Relaxed surfaces of AsMo5Ba6O24 (P-1)

Miller indices refer to the conventional cell with roughly a = 12.5 Å, b = 15.8 Å, c = 7.5 Å, alpha = 90.0°, beta = 119.9°, gamma = 108.4°. A slab's termination, or an adsorbate's site, needn't be the most stable one. Unless it was free, the lattice is the bulk crystal's, which may come from another functional.

A (001) slab (4 As, 24 Ba, 20 Mo and 96 O atoms, net moment 4 μB), relaxed in r2SCAN with the first 48 atoms held:
144
Lattice="12.4938 0 0 -4.9434 15.0423 0 0 0 27.4197" pbc="T T F"
O 8.033 12.428 6.746
O -1.593 12.612 6.749
O 5.707 2.676 6.793
O 10.471 4.792 6.817
O 0.82 5.16 6.812
O 5.47 7.372 6.773
O 8.328 7.69 6.779
O 0.52 9.912 6.786
O 3.379 10.221 6.803
O 7.885 0.002 6.894
O 2.858 2.288 6.87
O 5.773 14.615 6.972
Ba 8.109 3.734 7.685
Ba 3.138 6.315 7.71
Ba -1.851 8.832 7.685
Ba 5.678 11.439 7.721
Mo -3.031 12.57 7.747
Ba 0.685 13.85 7.703
As 9.265 0.06 7.799
Ba 0.532 1.24 7.796
Mo 4.309 2.51 7.833
Mo -0.605 5.023 7.822
Mo 6.894 7.553 7.779
Mo 1.942 10.078 7.796
O 9.56 1.551 8.516
O -3.098 14.137 8.621
O 7.014 6.035 8.736
O -0.754 6.577 8.707
O 6.758 9.092 8.693
O -2.969 11.082 8.745
O 1.804 11.608 8.723
O 4.521 1.021 8.811
O -0.445 3.542 8.825
O 4.195 4.045 8.756
O 2.043 8.562 8.755
O 4.533 13.736 8.809
O 9.417 4.79 9.839
O 9.314 7.783 9.823
O 4.33 10.309 9.839
O 1.917 2.268 9.86
O 6.852 2.74 9.858
O 1.807 5.282 9.858
O 4.439 7.319 9.855
O -0.598 9.826 9.857
O 6.889 12.345 9.94
O -0.624 12.813 9.851
O 1.988 14.828 9.892
O 11.946 0.158 10.099
Mo 1.853 3.78 10.809
Mo 9.361 6.293 10.793
Mo 4.379 8.821 10.807
Mo -0.612 11.321 10.816
Mo 6.831 1.269 10.859
Ba 10.585 2.518 10.911
Ba 5.617 5.045 10.88
Ba 0.626 7.561 10.874
Ba 8.132 10.075 10.866
Ba 3.138 12.577 10.933
As 6.781 13.691 10.92
Ba -1.87 15.039 10.872
O 5.354 1.242 11.838
O 0.411 3.746 11.831
O 3.296 3.818 11.824
O -1.68 6.33 11.801
O 7.914 6.275 11.81
O 2.928 8.793 11.821
O 5.828 8.86 11.82
O -2.063 11.345 11.832
O 0.855 11.302 11.795
O -4.257 13.893 11.802
O 8.283 1.32 11.862
O 5.409 13.763 11.857
O 2.043 1.263 13.09
O 6.649 3.753 13.092
O 9.548 3.846 13.08
O 1.665 6.295 13.111
O 4.566 6.341 13.1
O 9.175 8.785 13.088
O -0.427 8.858 13.073
O 4.202 11.278 13.105
O 7.132 11.343 13.109
O 2.138 13.855 13.132
O 11.611 1.33 13.155
O -0.7 13.741 13.155
Ba -0.627 5.042 14.033
Ba 6.858 7.572 14.034
Ba 1.87 10.091 13.995
As 0.749 13.958 14.043
Ba 9.336 0.015 14.075
Mo 0.597 1.295 14.113
Ba 4.337 2.538 14.052
Mo 8.103 3.807 14.099
Mo 3.119 6.33 14.118
Mo -1.869 8.822 14.094
Mo 5.662 11.336 14.098
Ba -3.089 12.603 14.071
O 0.532 12.459 14.891
O 5.588 0.283 14.99
O 8.182 2.326 15.077
O 0.638 2.787 15.079
O 3.171 4.846 15.093
O 8.052 5.308 15.053
O -1.799 7.33 15.056
O 3.077 7.835 15.069
O 5.665 9.867 15.103
O -1.913 10.324 15.056
O 5.608 12.824 15.058
O -4.31 14.852 15.086
O 8.289 8.554 16.144
O 0.517 9.098 16.148
O 3.227 11.197 16.147
O 10.742 1.037 16.212
O 5.75 3.575 16.159
O 10.486 4.073 16.174
O 0.744 6.046 16.191
O 5.481 6.621 16.213
O 7.993 11.58 16.185
O 3.08 1.546 16.283
O -1.869 13.52 16.301
O 3.021 14.057 16.339
Mo 10.59 2.562 17.14
Mo 5.616 5.08 17.126
Mo 0.626 7.581 17.108
Mo 8.145 10.055 17.115
As 3.336 12.618 17.127
Mo 3.115 0.016 17.22
Ba 6.828 1.281 17.179
Ba 1.871 3.795 17.249
Ba 9.37 6.306 17.207
Ba -0.625 11.317 17.184
Ba 4.353 8.88 17.258
Ba 6.93 13.842 17.254
O 1.931 12.018 17.943
O 9.147 2.422 18.124
O 4.196 4.901 18.139
O 7.048 5.221 18.125
O -0.808 7.461 18.107
O 2.047 7.728 18.123
O 6.734 9.856 18.133
O -2.913 10.215 18.11
O 4.702 12.649 18.054
O 4.587 0.025 18.179
O -0.485 2.728 18.157
O -3.244 15.038 18.25
